Relaxed point defects in GeAs4Se8 (F-43m)

Each is one defect in a periodic cell, named by the atoms that it adds and removes. Nearby atoms may have rearranged, and its site needn't be the most stable one. Unless it was free, the lattice is the bulk crystal's, which may come from another functional.

N in place of one Se atom (As16Ge4NSe31, charge -1), loosely relaxed in r2SCAN:
52
Lattice="0 11.0619 0 -11.0619 0 0 0 0 11.0619" pbc="T T T"
Ge -5.478 5.584 0.038
As -6.775 1.25 1.258
Se -4.234 1.301 1.293
Se -6.889 4.172 1.327
Se -1.315 4.238 1.292
As -9.817 4.284 1.263
Se -9.76 6.826 1.299
As -1.28 6.798 1.274
Se -6.826 9.747 1.291
As -4.267 9.78 1.275
Se -9.712 1.354 1.386
Se -1.356 9.706 1.358
Se -4.155 6.907 1.47
Se -6.903 1.314 4.164
Se -1.285 1.314 4.235
Se -9.745 4.158 4.167
As -6.836 4.22 4.195
Se -4.268 4.173 4.167
Se -6.881 6.79 4.167
Se -1.397 6.91 4.237
Se -4.151 9.656 4.235
Se -9.744 9.78 4.233
As -9.801 1.267 4.289
As -1.269 9.788 4.288
As -4.351 6.702 4.542
Ge -5.459 0.044 5.57
Ge -11.011 5.603 5.575
N -4.651 6.398 6.425
As -4.363 4.519 6.713
As -6.53 6.686 6.709
Se -9.732 1.327 6.818
As -1.253 1.29 6.792
Se -6.902 4.149 6.796
As -9.759 9.807 6.79
Se -1.272 9.784 6.85
Se -4.11 1.417 6.93
Se -1.355 4.246 6.903
Se -9.635 6.946 6.936
Se -6.819 9.702 6.899
Se -6.812 1.298 9.749
Se -1.387 1.364 9.69
Se -4.163 4.196 9.708
As -1.285 4.3 9.75
Se -6.871 6.901 9.716
Se -9.695 9.675 9.692
As -4.27 1.274 9.786
Se -9.768 4.25 9.755
As -9.784 6.791 9.793
Se -1.294 6.848 9.762
As -6.764 9.781 9.753
Se -4.213 9.769 9.76
Ge -11.054 0.007 11.046

N in place of one Se atom (As16Ge4NSe31, charge +1, atomic moments summing to 1.3 μB), relaxed in r2SCAN:
52
Lattice="0 11.0619 0 -11.0619 0 0 0 0 11.0619" pbc="T T T"
Ge -11.017 0.045 0.02
Ge -5.45 5.612 0.041
As -6.744 1.242 1.26
Se -4.197 1.309 1.309
Se -6.86 4.2 1.346
As -9.819 4.316 1.26
Se -1.306 4.275 1.309
As -1.258 6.841 1.297
Se -9.754 6.863 1.307
Se -6.788 9.755 1.309
As -4.222 9.803 1.296
Se -9.67 1.391 1.411
Se -1.33 9.733 1.39
Se -4.137 6.924 1.496
Se -6.872 1.304 4.179
Se -9.759 4.189 4.179
As -6.858 4.204 4.205
Se -4.283 4.178 4.174
Se -6.882 6.778 4.175
Se -1.454 6.899 4.233
Se -4.161 9.608 4.232
As -9.774 1.286 4.332
Se -1.251 1.333 4.256
Se -9.728 9.809 4.257
As -1.237 9.824 4.26
As -4.371 6.69 4.531
Ge -5.437 0.01 5.585
Ge -11.051 5.625 5.585
N -4.678 6.383 6.415
As -4.384 4.51 6.709
As -6.551 6.676 6.709
As -1.247 1.266 6.824
Se -6.922 4.139 6.795
As -9.795 9.815 6.824
Se -9.726 1.335 6.857
Se -1.437 4.296 6.921
Se -6.765 9.624 6.922
Se -1.275 9.787 6.854
Se -4.096 1.39 6.957
Se -9.67 6.966 6.957
Se -1.358 1.388 9.715
Se -4.15 4.249 9.656
Se -6.813 6.912 9.656
Se -9.674 9.703 9.715
Se -6.769 1.309 9.762
As -4.214 1.273 9.813
Se -9.753 4.292 9.762
As -1.262 4.327 9.778
As -9.788 6.847 9.812
Se -1.261 6.884 9.783
As -6.734 9.8 9.778
Se -4.176 9.8 9.781

N in place of one Se atom (As16Ge4NSe31, atomic moments summing to 0.7 μB), loosely relaxed in r2SCAN:
52
Lattice="0 11.0619 0 -11.0619 0 0 0 0 11.0619" pbc="T T T"
As -6.721 1.177 1.2
As -1.31 7.008 1.235
Se -9.851 7.194 1.244
Se -1.508 9.627 1.192
Se -4.285 1.235 1.272
Se -6.929 9.712 1.259
As -4.234 9.653 1.253
Se -6.887 4.163 1.394
Se -1.367 4.156 1.353
Se -4.192 6.895 1.383
As -9.97 4.349 1.488
N -9.717 3.073 2.946
Se -9.735 10.029 3.934
Se -1.316 1.348 4.138
Se -6.9 1.391 4.143
Se -1.302 6.927 4.133
As -6.465 4.21 4.175
Se -6.693 6.796 4.197
Se -4.152 9.671 4.176
As -1.153 9.953 4.181
As -9.894 1.429 4.277
Se -9.297 4.245 4.308
Se -3.989 4.254 4.251
As -4.158 6.863 4.315
Ge -5.565 -0.001 5.498
Ge -0.013 5.516 5.492
As -6.783 6.685 6.723
Se -6.711 4.177 6.801
Se -4.151 6.823 6.837
Se -1.293 9.724 6.785
Se -4.169 1.33 6.923
Se -1.285 4.159 6.932
As -4.149 4.284 6.851
Se -9.575 6.71 6.87
Se -6.896 9.688 6.888
As -9.704 9.796 6.871
As -1.254 1.218 6.954
Se -9.771 1.205 7.059
Se -9.734 9.546 9.483
Se -1.425 1.236 9.58
Se -6.854 1.239 9.71
As -4.242 1.219 9.664
Se -4.165 4.121 9.709
Se -1.327 6.772 9.745
Se -6.945 6.865 9.689
Se -4.252 9.679 9.733
Ge -1.215 9.827 9.704
As -9.739 6.867 9.849
As -6.794 9.78 9.797
As -1.184 4.267 9.932
Se -9.762 4.026 10.061
Ge -5.563 5.504 11.059

Zr in place of one As atom (As15Ge4Se32Zr, charge +1), relaxed in r2SCAN:
52
Lattice="0 11.0619 0 -11.0619 0 0 0 0 11.0619" pbc="T T T"
Ge -5.502 5.554 0.048
As -6.816 1.198 1.189
As -9.863 4.231 1.192
As -1.241 6.805 1.248
As -4.255 9.811 1.245
Se -4.237 1.297 1.277
Se -1.326 4.21 1.284
Se -9.758 6.819 1.28
Se -6.846 9.733 1.282
Se -1.372 9.683 1.347
Se -9.725 1.335 1.374
Se -6.9 4.153 1.436
Se -4.165 6.894 1.446
Se -6.898 1.442 4.116
Se -9.61 4.155 4.12
As -9.868 1.191 4.228
Se -1.319 1.272 4.213
Zr -6.863 4.194 4.203
Se -4.168 4.265 4.249
Se -1.317 6.899 4.177
Se -9.782 9.739 4.212
Se -4.158 9.737 4.174
As -4.25 6.807 4.305
Se -6.791 6.889 4.253
As -1.287 9.767 4.288
Ge -5.509 0.06 5.545
Ge -10.993 5.544 5.544
As -1.256 1.244 6.804
Se -9.769 1.288 6.819
As -4.253 4.304 6.8
As -6.762 6.788 6.802
As -9.804 9.807 6.801
Se -4.178 1.411 6.936
Se -6.814 4.239 6.903
Se -1.315 4.157 6.872
Se -9.641 6.873 6.935
Se -4.196 6.859 6.852
Se -6.903 9.743 6.87
Se -1.32 9.736 6.851
Se -6.835 1.278 9.731
Se -1.412 1.345 9.677
Se -4.18 4.133 9.739
Se -9.781 4.22 9.733
Se -1.302 6.844 9.749
Se -6.927 6.872 9.739
Se -9.71 9.645 9.678
Se -4.215 9.755 9.747
As -4.268 1.248 9.8
As -1.288 4.286 9.77
As -9.805 6.784 9.805
As -6.777 9.774 9.768
Ge -0.014 11.041 11.023

Zr in place of one As atom (As15Ge4Se32Zr, charge -1), relaxed in r2SCAN:
52
Lattice="0 11.0619 0 -11.0619 0 0 0 0 11.0619" pbc="T T T"
Ge -5.494 5.55 0.073
As -6.794 1.193 1.205
As -9.853 4.246 1.205
Se -4.242 1.298 1.317
Se -1.305 4.222 1.293
Se -9.749 6.796 1.331
As -1.233 6.787 1.281
Se -6.823 9.736 1.287
As -4.256 9.808 1.274
Se -9.711 1.332 1.387
Se -1.355 9.689 1.352
Se -6.895 4.149 1.467
Se -4.137 6.908 1.465
Se -6.969 1.468 4.084
Se -9.544 4.036 4.064
Se -1.431 6.977 4.146
As -9.833 1.204 4.227
Se -1.308 1.315 4.233
Zr -6.865 4.174 4.215
Se -4.088 9.637 4.153
Se -9.743 9.712 4.234
As -1.276 9.765 4.246
Se -4.163 4.208 4.278
As -4.247 6.798 4.298
Se -6.851 6.866 4.279
Ge -5.474 0.075 5.499
Ge -10.958 5.57 5.481
Se -9.749 1.295 6.806
As -1.238 1.27 6.792
As -4.241 4.277 6.809
As -6.779 6.779 6.806
As -9.778 9.796 6.792
Se -1.29 9.754 6.829
Se -6.803 4.235 6.925
Se -1.339 4.221 6.91
Se -4.2 6.837 6.865
Se -6.832 9.709 6.904
Se -4.134 1.416 6.98
Se -9.62 6.912 6.996
Se -6.811 1.276 9.719
Se -1.391 1.346 9.672
Se -9.773 4.236 9.712
Se -4.167 4.15 9.726
As -1.275 4.311 9.698
Se -1.277 6.839 9.726
Se -6.894 6.877 9.726
Se -9.694 9.651 9.672
As -6.741 9.771 9.705
Se -4.205 9.765 9.729
As -4.246 1.262 9.782
As -9.78 6.797 9.785
Ge -11.054 11.049 11.028

Zr in place of one As atom (As15Ge4Se32Zr, atomic moments summing to 0.6 μB), loosely relaxed in r2SCAN:
52
Lattice="0 11.0619 0 -11.0619 0 0 0 0 11.0619" pbc="T T T"
Ge -5.516 5.54 0.067
As -6.818 1.206 1.203
As -9.854 4.237 1.201
Se -4.252 1.297 1.284
Se -1.328 4.219 1.282
Se -9.758 6.807 1.286
As -1.253 6.806 1.258
Se -6.838 9.731 1.281
Se -1.371 9.684 1.338
As -4.253 9.8 1.257
Se -9.726 1.334 1.374
Se -6.924 4.132 1.452
Se -4.157 6.9 1.456
Se -6.929 1.431 4.1
Se -9.626 4.126 4.1
As -9.849 1.208 4.227
Se -1.311 1.287 4.218
Zr -6.885 4.169 4.192
Se -1.354 6.919 4.172
Se -9.766 9.744 4.215
Se -4.137 9.702 4.172
Se -4.167 4.251 4.267
As -4.255 6.802 4.3
Se -6.805 6.885 4.269
As -1.286 9.767 4.275
Ge -5.498 0.069 5.522
Ge -10.987 5.559 5.523
Se -9.76 1.296 6.806
As -1.255 1.266 6.794
As -4.248 4.285 6.815
As -6.775 6.8 6.816
Se -1.306 9.75 6.838
As -9.783 9.804 6.791
Se -4.164 1.416 6.947
Se -6.811 4.242 6.917
Se -1.33 4.191 6.875
Se -4.209 6.846 6.854
Se -9.637 6.889 6.948
Se -6.867 9.727 6.874
Se -6.83 1.274 9.735
Se -1.413 1.348 9.676
Se -4.179 4.134 9.733
Se -9.78 4.224 9.733
Se -6.925 6.875 9.733
Se -9.707 9.644 9.676
Se -4.223 9.759 9.749
As -4.27 1.262 9.796
As -1.296 4.286 9.756
As -9.792 6.783 9.799
Se -1.297 6.835 9.751
As -6.773 9.761 9.755
Ge -0.01 11.046 11.018

Zr in place of one As atom (As15Ge4Se32Zr, charge +1), relaxed in HSE06:
52
Lattice="0 11.0619 0 -11.0619 0 0 0 0 11.0619" pbc="T T T"
Ge -5.508 5.548 0.063
As -6.814 1.184 1.184
As -9.875 4.235 1.183
As -1.237 6.801 1.248
As -4.259 9.815 1.246
Se -4.26 1.278 1.264
Se -1.313 4.227 1.261
Se -9.778 6.794 1.266
Se -6.829 9.744 1.258
Se -1.385 9.669 1.34
Se -9.735 1.327 1.366
Se -4.168 6.892 1.447
Se -6.906 4.146 1.459
Se -6.882 1.464 4.113
Se -9.595 4.174 4.113
As -9.868 1.19 4.216
Se -1.306 1.246 4.228
Zr -6.866 4.187 4.21
Se -1.292 6.902 4.178
Se -9.808 9.752 4.228
Se -4.157 9.761 4.178
Se -4.182 4.28 4.273
As -4.253 6.807 4.297
Se -6.779 6.87 4.271
As -1.29 9.764 4.301
Ge -5.512 0.075 5.547
Ge -10.981 5.546 5.549
As -1.248 1.241 6.8
Se -9.789 1.267 6.798
As -4.268 4.305 6.792
As -6.758 6.775 6.794
Se -4.217 6.838 6.83
As -9.806 9.814 6.799
Se -1.301 9.754 6.834
Se -4.179 1.425 6.929
Se -1.308 4.155 6.876
Se -6.799 4.251 6.899
Se -9.623 6.872 6.931
Se -6.906 9.752 6.874
Se -6.819 1.256 9.746
Se -1.412 1.333 9.669
Se -9.801 4.235 9.748
Se -9.72 9.647 9.67
As -4.265 1.255 9.798
Se -4.18 4.14 9.75
As -1.286 4.293 9.771
As -9.796 6.788 9.803
Se -1.279 6.824 9.77
Se -6.919 6.873 9.751
As -6.769 9.775 9.768
Se -4.234 9.775 9.767
Ge -0.024 11.033 11.024

Zr in place of one As atom (As15Ge4Se32Zr, atomic moments summing to 0.6 μB), loosely relaxed in HSE06:
52
Lattice="0 11.0619 0 -11.0619 0 0 0 0 11.0619" pbc="T T T"
Ge -5.522 5.534 0.092
As -6.812 1.186 1.19
As -9.872 4.243 1.189
Se -4.268 1.284 1.28
Se -1.321 4.23 1.26
Se -9.771 6.789 1.28
As -1.245 6.798 1.254
Se -6.827 9.736 1.26
Se -1.381 9.673 1.329
As -4.262 9.809 1.253
Se -9.736 1.322 1.365
Se -6.933 4.122 1.473
Se -4.165 6.892 1.474
Se -6.918 1.439 4.097
Se -9.617 4.138 4.098
As -9.859 1.199 4.209
Se -1.303 1.268 4.223
Zr -6.889 4.167 4.2
Se -1.33 6.917 4.179
Se -4.14 9.723 4.177
Se -9.787 9.754 4.222
Se -4.172 4.258 4.278
As -4.277 6.781 4.309
Se -6.8 6.883 4.279
As -1.289 9.765 4.29
Ge -5.496 0.084 5.529
Ge -10.971 5.56 5.531
Se -9.77 1.287 6.782
As -1.239 1.269 6.783
As -4.279 4.297 6.791
As -6.762 6.771 6.792
As -9.782 9.821 6.781
Se -1.286 9.77 6.826
Se -4.168 1.438 6.942
Se -1.314 4.197 6.878
Se -6.802 4.251 6.926
Se -4.216 6.839 6.851
Se -9.614 6.887 6.943
Se -6.862 9.744 6.877
Se -6.822 1.26 9.742
Se -1.413 1.336 9.668
Se -9.796 4.233 9.742
Se -9.717 9.644 9.669
As -4.273 1.267 9.803
Se -4.182 4.139 9.757
As -1.293 4.304 9.753
As -9.785 6.78 9.804
Se -1.285 6.827 9.762
Se -6.918 6.872 9.757
As -6.755 9.765 9.753
Se -4.23 9.77 9.76
Ge -0.02 11.035 11.014

Zr in place of one As atom (As15Ge4Se32Zr, charge -1), relaxed in HSE06:
52
Lattice="0 11.0619 0 -11.0619 0 0 0 0 11.0619" pbc="T T T"
Ge -5.511 5.535 0.1
As -6.832 1.162 1.195
As -9.861 4.273 1.204
As -1.23 6.753 1.242
As -4.237 9.803 1.242
Se -9.708 1.292 1.345
Se -4.248 1.278 1.286
Se -1.26 4.244 1.333
Se -6.821 9.734 1.257
Se -1.388 9.659 1.308
Se -9.791 6.763 1.368
Se -6.884 4.163 1.478
Se -4.149 6.892 1.458
Se -9.393 3.85 3.957
Se -6.828 1.398 4.146
As -9.807 1.185 4.184
Se -1.192 1.429 4.208
Zr -6.838 4.142 4.245
Se -1.599 7.163 4.214
Se -9.829 9.602 4.239
Se -4.16 9.703 4.183
Se -4.1 4.295 4.308
Se -6.929 6.793 4.325
As -4.266 6.843 4.322
As -1.307 9.688 4.261
Ge -10.951 5.607 5.446
Ge -5.462 0.057 5.571
Se -9.726 1.293 6.733
As -1.182 1.279 6.682
As -9.79 9.775 6.748
As -4.176 4.307 6.817
As -6.793 6.699 6.794
Se -1.286 9.794 6.799
Se -4.1 1.4 6.93
Se -6.798 4.218 6.924
Se -4.23 6.834 6.861
Se -6.847 9.735 6.901
Se -1.404 4.32 6.998
Se -9.669 6.966 7.093
As -1.236 4.329 9.62
Se -1.406 1.331 9.667
Se -9.799 4.29 9.667
As -9.767 6.833 9.75
Se -1.253 6.838 9.749
Se -9.71 9.659 9.664
As -6.737 9.779 9.736
Se -6.809 1.259 9.761
As -4.219 1.29 9.837
Se -4.196 4.133 9.77
Se -6.889 6.872 9.763
Se -4.212 9.781 9.762
Ge -0.028 11.03 11.015

One interstitial H atom (As16Ge4HSe32, charge +1), loosely relaxed in r2SCAN:
53
Lattice="0 11.0619 0 -11.0619 0 0 0 0 11.0619" pbc="T T T"
As -6.66 1.3 1.233
Se -9.764 1.186 1.321
Se -4.185 1.306 1.285
Se -6.876 4.194 1.34
Se -1.302 4.236 1.316
As -9.779 4.437 1.286
As -1.331 6.808 1.255
Se -9.768 6.87 1.301
Se -1.401 9.639 1.343
Se -6.796 9.762 1.292
As -4.238 9.773 1.261
Se -4.164 6.901 1.388
H -9.168 10.975 1.852
Se -6.919 1.364 4.163
Se -9.721 4.164 4.178
Se -4.227 4.243 4.232
Se -6.822 6.839 4.231
Se -1.41 6.921 4.182
Se -4.158 9.666 4.173
Se -1.318 1.321 4.273
As -6.776 4.278 4.277
As -4.275 6.794 4.286
Se -9.77 9.781 4.273
As -1.274 9.801 4.33
As -9.835 1.308 4.389
Ge -5.523 0.01 5.505
Ge -0.017 5.559 5.529
Se -9.76 1.334 6.844
As -1.306 1.285 6.808
Se -6.834 4.23 6.84
As -4.26 4.284 6.8
As -6.773 6.805 6.797
Se -4.223 6.843 6.828
As -9.789 9.785 6.812
Se -4.157 1.358 6.927
Se -1.368 4.19 6.904
Se -9.716 6.922 6.94
Se -6.876 9.707 6.89
Se -1.314 9.757 6.859
Se -6.775 1.313 9.733
Se -1.385 1.381 9.701
Se -4.151 4.147 9.688
As -9.816 6.794 9.739
Se -1.313 6.836 9.749
Se -6.917 6.912 9.686
Se -9.701 9.619 9.66
Se -4.207 9.761 9.747
As -4.252 1.262 9.75
Se -9.754 4.259 9.764
As -1.249 4.305 9.816
As -6.734 9.798 9.779
Ge -0.112 10.924 10.929
Ge -5.514 5.547 11.023

One interstitial H atom (As16Ge4HSe32, charge -1), loosely relaxed in r2SCAN:
53
Lattice="0 11.0619 0 -11.0619 0 0 0 0 11.0619" pbc="T T T"
Se -6.592 4.374 0.983
As -6.682 1.247 1.14
Se -4.17 1.326 1.214
As -9.937 4.351 1.236
As -1.367 6.862 1.247
Se -1.34 4.231 1.322
Se -9.751 6.868 1.273
As -4.222 9.725 1.255
Se -1.368 9.683 1.345
Se -6.829 9.782 1.311
Se -9.714 1.355 1.374
Se -4.06 7.011 1.711
H -5.494 4.159 1.931
Se -6.892 1.344 4.194
Se -1.279 1.318 4.224
Se -9.726 4.19 4.22
Se -4.216 4.281 4.208
Se -6.782 6.862 4.243
Se -1.394 6.943 4.21
Se -4.126 9.671 4.184
Se -9.741 9.782 4.22
As -9.785 1.264 4.272
As -4.248 6.796 4.343
As -1.258 9.809 4.267
As -6.751 4.354 4.44
Ge -5.493 11.059 5.513
Ge -11.058 5.596 5.551
As -1.247 1.237 6.798
Se -9.743 1.315 6.825
As -9.799 9.796 6.794
Se -1.301 9.751 6.841
Se -4.119 1.315 6.914
Se -6.834 4.227 6.901
Se -1.376 4.208 6.938
As -4.196 4.292 6.938
As -6.753 6.883 6.919
Se -9.73 6.953 6.946
Se -6.86 9.673 6.914
Se -4.238 6.814 7.12
Se -4.011 3.808 9.541
Se -7.219 6.988 9.609
As -4.195 1.14 9.726
Se -6.745 1.304 9.699
Se -1.369 1.323 9.659
As -1.338 4.302 9.72
Se -9.706 9.673 9.673
Se -9.717 4.29 9.771
As -9.855 6.82 9.808
Se -1.545 6.819 9.78
Se -4.237 9.495 9.783
As -6.767 9.717 9.774
Ge -5.128 5.911 10.66
Ge -11.034 0.006 11.041

Ga in place of one Ge atom (As16GaGe3Se32, charge -1), relaxed in r2SCAN:
52
Lattice="0 11.0619 0 -11.0619 0 0 0 0 11.0619" pbc="T T T"
As -6.829 1.255 1.258
Se -4.206 1.295 1.278
As -9.809 4.234 1.256
Se -1.3 4.208 1.297
As -1.252 6.844 1.254
Se -9.77 6.858 1.278
Se -6.858 9.763 1.3
As -4.22 9.812 1.252
Se -9.67 1.393 1.419
Se -6.88 4.183 1.356
Se -4.17 6.893 1.395
Se -1.372 9.692 1.37
As -9.812 1.251 4.239
Se -1.279 1.295 4.206
Se -6.919 1.365 4.174
Se -9.699 4.144 4.173
Se -4.233 4.244 4.232
Se -6.819 6.829 4.232
Se -1.392 6.894 4.166
Se -4.169 9.672 4.166
Se -9.768 9.784 4.201
As -1.251 9.812 4.213
As -6.797 4.265 4.257
As -4.268 6.794 4.266
Ge -5.515 0.013 5.516
Ge -11.051 5.548 5.515
Se -9.775 1.289 6.842
As -1.257 1.254 6.831
Se -6.835 4.228 6.834
As -4.26 4.265 6.799
As -6.797 6.802 6.799
Se -4.233 6.83 6.819
As -9.81 9.806 6.827
Se -4.176 1.364 6.923
Se -1.357 4.183 6.88
Se -9.699 6.886 6.922
Se -6.88 9.707 6.88
Se -1.301 9.764 6.855
Se -1.42 1.394 9.665
Se -4.176 4.143 9.695
Se -6.919 6.886 9.695
Se -9.673 9.647 9.669
As -4.24 1.25 9.809
Se -6.842 1.289 9.774
Se -9.774 4.218 9.773
As -1.255 4.235 9.803
As -9.812 6.821 9.809
Se -1.279 6.858 9.769
As -6.827 9.807 9.805
Se -4.203 9.783 9.767
Ga -11.039 0.03 11.036
Ge -5.516 5.548 11.051

Ga in place of one Ge atom (As16GaGe3Se32, charge +1, atomic moments summing to 1.3 μB), loosely relaxed in r2SCAN:
52
Lattice="0 11.0619 0 -11.0619 0 0 0 0 11.0619" pbc="T T T"
As -6.826 1.258 1.258
Se -4.215 1.29 1.276
As -9.805 4.236 1.257
Se -6.912 4.151 1.317
Se -1.308 4.19 1.303
Se -9.773 6.848 1.276
As -1.257 6.786 1.256
Se -6.874 9.755 1.303
As -4.277 9.806 1.256
Se -9.668 1.395 1.412
Se -4.167 6.897 1.365
Se -1.395 9.668 1.403
As -9.804 1.26 4.244
Se -1.271 1.29 4.213
Se -6.936 1.37 4.176
Se -9.693 4.127 4.176
Se -4.219 4.254 4.216
Se -6.809 6.844 4.215
Se -1.356 6.901 4.156
Se -4.162 9.707 4.156
Se -9.773 9.793 4.213
As -6.785 4.278 4.256
As -4.267 6.796 4.262
As -1.256 9.807 4.268
Ge -5.523 0.033 5.529
Ge -11.03 5.541 5.529
Se -9.769 1.295 6.809
As -1.255 1.263 6.825
Se -6.831 4.231 6.826
As -4.269 4.279 6.786
As -6.784 6.793 6.785
Se -4.22 6.843 6.811
As -9.799 9.809 6.825
Se -4.178 1.374 6.944
Se -1.317 4.155 6.912
Se -9.689 6.885 6.943
Se -6.908 9.746 6.912
Se -1.302 9.76 6.869
Se -1.413 1.394 9.662
Se -4.185 4.124 9.682
Se -6.94 6.879 9.682
Se -9.669 9.651 9.663
Se -6.814 1.298 9.768
As -4.248 1.257 9.81
Se -9.766 4.25 9.768
As -1.253 4.238 9.797
As -9.806 6.816 9.81
Se -1.273 6.852 9.771
As -6.825 9.811 9.797
Se -4.211 9.79 9.771
Ga -11.048 0.015 11.048
Ge -5.528 5.536 11.03

Ga in place of one Ge atom (As16GaGe3Se32, atomic moments summing to 0.7 μB), loosely relaxed in r2SCAN:
52
Lattice="0 11.0619 0 -11.0619 0 0 0 0 11.0619" pbc="T T T"
As -6.835 1.25 1.267
Se -4.221 1.291 1.284
As -9.814 4.227 1.265
Se -6.903 4.161 1.334
Se -1.309 4.194 1.303
Se -9.774 6.844 1.283
As -1.253 6.807 1.259
Se -6.87 9.756 1.304
As -4.257 9.811 1.259
Se -9.668 1.396 1.415
Se -4.164 6.9 1.379
Se -1.397 9.664 1.362
As -9.814 1.253 4.248
Se -1.283 1.294 4.21
Se -6.932 1.367 4.178
Se -9.698 4.134 4.178
Se -4.231 4.246 4.228
Se -6.819 6.833 4.228
Se -1.381 6.896 4.164
Se -4.169 9.683 4.164
Se -9.771 9.783 4.21
As -1.255 9.81 4.238
As -6.797 4.267 4.262
As -4.27 6.795 4.268
Ge -5.522 0.019 5.521
Ge -11.045 5.543 5.522
Se -9.776 1.289 6.833
As -1.26 1.254 6.823
Se -6.837 4.228 6.833
As -4.267 4.269 6.794
As -6.796 6.799 6.793
Se -4.233 6.832 6.816
As -9.809 9.805 6.822
Se -4.181 1.36 6.942
Se -1.342 4.179 6.904
Se -9.704 6.884 6.941
Se -6.886 9.722 6.903
Se -1.304 9.759 6.856
Se -1.418 1.387 9.663
Se -4.186 4.133 9.693
Se -6.933 6.88 9.694
Se -9.676 9.646 9.664
Se -6.824 1.293 9.777
As -4.246 1.255 9.815
Se -9.772 4.242 9.775
As -1.259 4.23 9.8
As -9.808 6.82 9.815
Se -1.271 6.849 9.772
As -6.834 9.806 9.801
Se -4.214 9.793 9.772
Ga -11.043 0.021 11.043
Ge -5.524 5.542 11.046

One Se vacancy (As20Ge5Se39), relaxed in HSE06+D3(BJ):
64
Lattice="0 -10.816 0 10.816 16.2241 5.408 -5.408 -16.2241 10.816" pbc="T T T"
Ge 0.479 0.507 0.418
As 1.477 -6.632 1.049
Se 1.399 -4.255 1.254
As -1.075 -11.915 3.729
Se -1.399 -14.891 4.004
Se -1.247 -9.443 3.953
Se 1.322 -1.343 3.958
Se 6.817 9.412 4.033
Se 1.335 -6.765 4.116
Se 4.205 -4.112 4.102
Se 4.197 1.342 4.106
Se 6.792 4.084 4.147
As 1.16 -9.268 4.203
As 6.722 6.623 4.206
As 4.354 4.047 4.274
Ge -0.141 -5.423 5.412
Ge 5.545 -0.043 5.441
As 1.144 -12.265 6.42
Se 1.302 -9.53 6.617
As 4.219 -3.983 6.561
As 9.661 11.983 6.56
Se -1.276 -12.195 6.667
Se 4.199 -6.726 6.741
Se 1.31 -4.068 6.696
Se 4.102 -1.371 6.737
Se 9.706 4.203 6.677
Se 6.726 6.764 6.725
Se 9.539 9.517 6.708
As -1.177 -9.767 6.766
Se -1.464 -6.748 6.784
Se 6.851 1.333 6.813
As 6.645 4.227 6.84
As -4.333 -20.44 9.311
Se -1.318 -9.438 9.295
Se -4.085 -22.924 9.394
Se 1.405 -12.123 9.391
Se 1.26 -6.708 9.448
Se 6.747 4.162 9.444
As -1.59 -17.322 9.538
Se -1.405 -14.871 9.542
Se 3.939 -3.993 9.512
As 6.721 1.183 9.545
Se -4.098 -17.407 9.569
As 1.222 -4.242 9.588
Se 6.702 -1.281 9.59
Se 4.085 1.348 9.558
As 4.068 -1.159 9.693
Ge 0.011 -10.789 10.661
Ge 5.264 -5.422 10.784
As 1.126 -6.816 11.874
As 4.194 -9.456 12.041
Se -1.402 -17.525 12.096
As -1.251 -15.013 12.075
Se 1.162 -14.911 12.102
Se -1.334 -12.11 12.077
Se 1.263 -9.409 12.119
As 6.615 -1.154 12.112
Se 6.703 1.338 12.139
Se 3.98 -6.782 12.165
Se 6.695 -4.106 12.152
Se 4.045 -1.241 12.158
Se 4.066 -4.099 14.876
Se 4.172 -9.431 15.036
As 4.101 -6.885 15.08

N in place of one Se atom (As16Ge4NSe31, charge -1), loosely relaxed in r2SCAN+rVV10:
52
Lattice="0 10.9749 0 -10.9749 0 0 0 0 10.9749" pbc="T T T"
Ge -5.432 5.549 0.04
As -6.723 1.243 1.247
As -9.738 4.251 1.25
Se -4.176 1.313 1.305
Se -6.841 4.133 1.316
Se -1.331 4.173 1.312
As -1.276 6.737 1.27
Se -9.667 6.798 1.313
Se -6.801 9.648 1.304
Se -1.35 9.625 1.349
As -4.238 9.702 1.268
Se -9.621 1.355 1.382
Se -4.115 6.859 1.482
Se -6.859 1.306 4.115
Se -9.664 4.121 4.123
Se -4.212 4.127 4.124
Se -6.84 6.752 4.132
Se -1.293 1.327 4.177
As -6.78 4.184 4.164
Se -1.398 6.862 4.194
Se -4.117 9.575 4.193
Se -9.647 9.682 4.177
As -1.258 9.714 4.247
As -9.722 1.258 4.253
As -4.309 6.656 4.502
Ge -5.417 0.052 5.526
Ge -10.924 5.563 5.53
N -4.603 6.366 6.397
As -1.247 1.283 6.737
As -4.322 4.48 6.674
As -6.484 6.645 6.676
As -9.679 9.727 6.735
Se -9.635 1.337 6.782
Se -6.867 4.103 6.764
Se -6.769 9.619 6.848
Se -1.282 9.686 6.816
Se -4.075 1.425 6.883
Se -1.356 4.209 6.852
Se -9.549 6.896 6.889
Se -1.385 1.363 9.607
Se -4.132 4.156 9.622
Se -6.826 6.85 9.625
Se -9.611 9.592 9.608
Se -6.786 1.305 9.65
As -4.244 1.264 9.712
Se -9.67 4.193 9.651
As -1.277 4.262 9.678
As -9.707 6.735 9.72
Se -1.303 6.813 9.666
As -6.716 9.699 9.676
Se -4.163 9.671 9.662
Ge -10.962 0.015 10.957
